Relaxed structures: P63/mmc Ti3Al(0001) on R-3m B6P(0001)

1 cell of Ti3Al(0001) on 1 of B6P(0001), with [2-1-10] along [11-20]; the film is strained by +4.0% and +4.0% in the plane and −2.2% along its normal. The learned potential PET-MAD placed the film on the substrate, for up to three pairs of terminations. DFT then relaxed up to 6 Å on each side of the interface, with the rest of the substrate held and the rest of the film rigid, and the same atoms of each slab alone.

The interface (5 Al, 60 B, 10 P and 15 Ti atoms), relaxed in r2SCAN+rVV10:
90
Lattice="5.9723 0 0 -2.9861 5.1722 0 0 0 43.2" pbc="T T F"
B 0 0.937 7.115
B -2.175 4.709 7.108
B 2.179 4.708 7.112
P 2.985 1.721 7.268
B 1.473 0.852 8.01
B 4.499 0.851 8.012
B 2.989 3.469 8.005
B -0.001 1.648 8.672
B -1.56 4.348 8.664
B 1.56 4.348 8.666
P 0 3.45 9.216
B 0.932 0.535 9.705
B 5.039 0.537 9.706
B 2.987 4.093 9.702
B 2.04 1.177 10.869
B 3.93 1.177 10.868
B 2.985 2.813 10.867
P 0 3.447 11.444
B 2.986 0.114 11.915
B 1.591 2.529 11.915
B 4.381 2.529 11.915
B 1.591 0.919 12.588
B 4.381 0.919 12.588
B 2.986 3.335 12.588
P 0 0 13.102
B 2.986 0.641 13.64
B 2.049 2.265 13.64
B 3.924 2.265 13.64
B -0.938 2.907 14.802
B 0.938 2.907 14.802
B 0 4.531 14.802
P 0 0 15.34
B 0 1.837 15.853
B -1.395 4.253 15.853
B 1.395 4.253 15.853
B -1.395 2.643 16.526
B 1.395 2.643 16.526
B 0 5.059 16.526
P 2.986 1.724 17.039
B 0 2.365 17.578
B -0.937 3.989 17.578
B 0.937 3.989 17.578
B 0 1.083 18.739
B -2.049 4.631 18.739
B 2.049 4.631 18.739
P 2.986 1.724 19.277
B 1.395 0.805 19.791
B 4.577 0.805 19.791
B 2.986 3.562 19.791
B 0 1.611 20.464
B -1.591 4.367 20.464
B 1.591 4.367 20.464
P 0 3.448 20.963
B 0.937 0.541 21.518
B 5.035 0.541 21.518
B 2.986 4.09 21.518
B 2.053 1.185 22.68
B 3.92 1.185 22.68
B 2.986 2.802 22.68
P 0 3.448 23.196
B 2.986 0.098 23.733
B 1.578 2.538 23.733
B 4.394 2.537 23.733
B 1.568 0.906 24.416
B 4.404 0.906 24.416
B 2.986 3.361 24.416
P 0 0 25.071
B 2.986 0.681 25.39
B 2.082 2.246 25.39
B 3.889 2.246 25.39
Al 0.003 3.448 27.091
Ti 1.527 0.882 27.17
Ti 4.446 0.882 27.169
Ti 2.987 3.41 27.17
Ti -0.002 1.771 29.339
Ti -1.452 4.289 29.339
Ti 1.456 4.288 29.339
Al 2.987 1.725 29.367
Ti 1.52 0.884 31.614
Ti 4.447 0.875 31.614
Al 0.001 3.449 31.615
Ti 2.993 3.413 31.615
Al 2.988 1.724 33.834
Ti 0.001 1.756 33.91
Ti -1.466 4.298 33.907
Ti 1.471 4.293 33.912
Ti 1.597 0.918 36.056
Ti 4.364 0.923 36.065
Ti 2.984 3.313 36.061
Al -0.005 3.446 36.173

The strained slab of P63/mmc Ti3Al(0001) alone (5 Al and 15 Ti atoms), relaxed in r2SCAN+rVV10:
20
Lattice="5.9723 0 0 -2.9861 5.1722 0 0 0 22.4" pbc="T T F"
Al 0.002 3.451 6.638
Ti 1.612 0.935 6.811
Ti 4.372 0.928 6.813
Ti 2.986 3.313 6.81
Ti 0.005 1.754 8.888
Ti -1.468 4.301 8.886
Ti 1.476 4.294 8.888
Al 2.99 1.725 9.009
Ti 1.522 0.886 11.198
Ti 4.449 0.877 11.198
Ti 2.996 3.414 11.199
Al 0.003 3.451 11.199
Al 2.99 1.726 13.418
Ti 0.003 1.758 13.495
Ti -1.464 4.3 13.492
Ti 1.473 4.295 13.496
Ti 1.599 0.919 15.64
Ti 4.366 0.925 15.649
Ti 2.986 3.315 15.645
Al -0.003 3.447 15.758
